Relaxed structures: Cd(0001) on YOF(0001) (rhombohedral oxyfluoride structure)

The metal film is strained to fit the substrate, and the learned potential PET-MAD placed it. DFT then relaxed the substrate's upper half and the film's two nearest planes, with the rest of the film rigid.

The strained film alone (28 Cd atoms), relaxed in r2SCAN+rVV10:
28
Lattice="3.786 6.5575 0 -7.572 0 0 0 0 34.1768" pbc="T T F"
Cd -3.157 0.71 19.741
Cd -0.449 1.643 19.676
Cd -5.316 2.587 19.735
Cd 2.794 5.399 19.726
Cd -2.076 6.333 19.724
Cd -2.616 3.521 19.75
Cd 0.089 4.458 19.766
Cd -1.533 0.397 22.643
Cd -6.405 1.335 22.631
Cd -3.698 2.27 22.579
Cd -0.994 3.204 22.615
Cd 1.712 4.146 22.615
Cd -3.156 5.082 22.628
Cd -0.455 6.017 22.617
Cd -3.163 0.69 25.419
Cd -0.459 1.627 25.419
Cd -5.327 2.564 25.419
Cd -2.623 3.501 25.419
Cd 0.082 4.438 25.419
Cd 2.786 5.375 25.419
Cd -2.082 6.311 25.419
Cd -1.541 0.378 28.205
Cd -6.409 1.315 28.205
Cd -3.704 2.252 28.205
Cd -1 3.189 28.205
Cd 1.704 4.125 28.205
Cd -3.164 5.062 28.205
Cd -0.459 5.999 28.205

The substrate's slab alone (16 F, 16 O and 16 Y atoms), relaxed in r2SCAN+rVV10:
48
Lattice="3.786 6.5575 0 -7.572 0 0 0 0 34.1768" pbc="T T F"
F -1.894 3.277 5.5
F 1.892 3.277 5.5
F -0.001 6.556 5.5
F 3.785 6.556 5.5
Y -5.679 1.092 6.562
Y -1.894 1.092 6.562
Y -3.787 4.37 6.562
Y -0.001 4.37 6.562
O -3.787 2.185 7.126
O -0.001 2.185 7.126
O -1.894 5.463 7.126
O 1.892 5.463 7.126
O -5.679 1.092 8.813
O -1.893 1.092 8.813
O -3.786 4.371 8.813
O 0 4.371 8.813
Y -3.786 2.185 9.375
Y 0 2.185 9.375
Y -1.893 5.464 9.375
Y 1.893 5.464 9.375
F -3.786 0 10.426
F 0 0 10.426
F -1.893 3.279 10.426
F 1.893 3.279 10.426
F -3.786 2.186 11.783
F 0 2.186 11.783
F -1.893 5.465 11.783
F 1.893 5.465 11.783
Y -1.893 3.278 12.832
Y 1.893 3.278 12.832
Y 0 6.557 12.832
Y 3.786 6.557 12.832
O -5.679 1.092 13.394
O -1.894 1.092 13.394
O -3.786 4.371 13.394
O 0 4.371 13.394
O -1.894 3.278 15.077
O 1.892 3.278 15.077
O -0.001 6.556 15.077
O 3.785 6.556 15.077
Y -5.68 1.092 15.642
Y -1.894 1.092 15.642
Y -3.787 4.371 15.642
Y -0.001 4.371 15.642
F -3.787 2.185 16.704
F -0.001 2.185 16.704
F -1.894 5.464 16.704
F 1.892 5.464 16.704

The strained film alone (28 Cd atoms), relaxed in r2SCAN+rVV10:
28
Lattice="3.786 6.5575 0 -7.572 0 0 0 0 34.1768" pbc="T T F"
Cd -3.146 0.724 18.737
Cd -0.441 1.661 18.737
Cd -5.309 2.598 18.737
Cd -2.605 3.535 18.737
Cd 0.099 4.471 18.737
Cd 2.804 5.408 18.737
Cd -2.064 6.345 18.737
Cd -1.52 0.416 21.645
Cd -6.388 1.352 21.645
Cd -3.684 2.289 21.645
Cd -0.979 3.226 21.645
Cd 1.725 4.163 21.645
Cd -3.143 5.1 21.645
Cd -0.438 6.036 21.645
Cd -3.148 0.716 24.468
Cd -0.443 1.653 24.468
Cd -5.311 2.59 24.468
Cd -2.607 3.527 24.468
Cd 0.097 4.463 24.468
Cd 2.802 5.4 24.468
Cd -2.066 6.337 24.468
Cd -1.525 0.404 27.254
Cd -6.393 1.341 27.254
Cd -3.689 2.278 27.254
Cd -0.984 3.215 27.254
Cd 1.72 4.151 27.254
Cd -3.148 5.088 27.254
Cd -0.443 6.025 27.254
